Ba2Al2Se5 (P-3m1)

This crystal was built from Ca2Al2Se5 (P-3m1; itself a constructed crystal) by replacing Ca by Ba.

We optimised the atoms and lattice with plane-wave HSE06+D3 in VASP, keeping the symmetry. We then ran RPA@r2SCAN (VASP) on the result. For comparison we relaxed it with r2SCAN+D3(BJ) (our DFT code).

Computing times, on virtual CPUs of a shared AMD EPYC server
Method | k-points | One run
HSE06+D3 (VASP) | 4×4×1 | not given
r2SCAN+D3(BJ) (our DFT code) | 7×7×2 | 53 s on 1 CPU
SCAN (VASP) | 7×7×2 | not given
DD-r2SCANH (VASP) | 4×4×1 | not given
RPA@r2SCAN (VASP) | n/a | not given
One run is the wall time to compute the 9-atom cell from scratch, at fixed geometry with those k-points, plus any analysis of its bands, orbitals and charges, which differs between methods. One run of DD-r2SCANH (VASP) leaves out the run for its permittivity. Semilocal runs correct the energies, forces and stresses of HSE06+D3 (VASP) for a coarse k-mesh, and a single run's time leaves them out. The RPA's time for a cell covers about twenty starts of its program, on the primitive cell and several k-meshes, which count as one run.

An atom moved by 0.9 Å as the cell relaxed, so its bonds may not be those that it was built with. The cell's proportions changed by 28% as it relaxed. The RPA's numerical error is about 5 meV per atom in a crystal with a clear gap and 15 in one without, or at times three times that, so it doesn't resolve smaller differences. HSE06+D3 (VASP): In tests on layered crystals, this functional mostly had a layer's own lattice within 1%, but put the layers 2 to 3% too far apart. The HSE06+D3 k-mesh is coarse, which can put its gap about 0.05 eV off.

The crystal is trigonal (P-3m1). Its primitive cell in extended XYZ format, in Å:
9
Lattice="-2.2935 3.9725 0 -2.2935 -3.9725 0 0 0 14.8634" pbc="T T T"
Al -2.294 -1.324 8.834
Al -2.294 1.324 6.03
Ba -2.294 -1.324 1.943
Ba -2.294 1.324 12.92
Se 0 0 0
Se -2.294 -1.324 6.369
Se -2.294 1.324 8.494
Se -2.294 -1.324 11.138
Se -2.294 1.324 3.725

Property | Method and value
Band gap (eV) | HSE06+D3 gives 2.62, r2SCAN+D3(BJ) gives 2.12
Formation energy (eV/atom) | r2SCAN+D3(BJ) gives −1.468, RPA@r2SCAN gives −1.504
Volume per atom (Å³) | HSE06+D3 gives 30.09, r2SCAN+D3(BJ) gives 30.19
Harmonic-mean electron mass (m_e) | r2SCAN+D3(BJ) gives 0.523

In HSE06+D3 the valence edge is mainly Se p; the conduction edge is mainly Al s and Se p. rVV10 in our DFT code disagrees on the harmonic-mean electron mass, giving 0.239 m_e. Local-orbital optB88-vdW in the program CP2K disagrees on the harmonic-mean electron mass, giving 0.254 m_e.

At 0 K, HSE06+D3 finds no imaginary vibration at the zone centre.